Tetragonal Ni2CrS4 from first principles

Ni2CrS4 was built from Cu2CrS4 (I-42m; itself a constructed crystal) by replacing Cu by Ni.

The geometry is from r2SCAN+rVV10 (VASP, 500 eV cutoff) under symmetry constraints.

Computing times, on virtual CPUs of a shared AMD EPYC server
Method | k-points | One run
r2SCAN+rVV10 (VASP) | 10×10×10 | not given
TM (VASP) | 10×10×10 | not given
HSE06 (VASP) | 6×6×6 | not given
PBEsol+DMFT (w2dynamics) | 8×8×8 | 13 min on 8 CPUs
One run is the wall time to compute the 7-atom cell from scratch, at fixed geometry with those k-points, plus any analysis of its bands, orbitals and charges, which differs between methods. DMFT's k-points and times are for primitive cells, which can have fewer atoms, and one run covers its bands and all the iterations of its loop.

The properties listed below are for a state with no moment on Cr or Ni. The formation energy's elemental references include the S8 molecule. The density of states is a broadened average over interpolated bands, and can be 20% or more from the value at the Fermi level itself.

Property | r2SCAN+rVV10
Formation energy (eV/atom) | −0.549
Volume per atom (Å³) | 18.17
Density of states at E_F (states/eV per atom) | 0.86

It has no band gap in r2SCAN+rVV10, and the states at the Fermi level are mainly Ni d and S p. Dynamical mean-field theory (PBEsol+DMFT in w2dynamics; U = 4.5 eV and J = 0.7 eV on Cr d; U = 8.5 eV and J = 0.93 eV on Ni d; a static U of 3 eV on S p) describes the paramagnet at 600 K. Such results depend on U and J, and some true Mott insulators stay metals. The paramagnet is a Fermi liquid. It has a mass enhancement of 1.4 and no large unscreened d moment.

Tetragonal, I-42m (No. 121), with a = 5.157 Å, c = 9.566 Å
S 8i (0.260, 0.260, 0.375)
Cr 2a (0, 0, 0)
Ni 4c (0, 1/2, 0)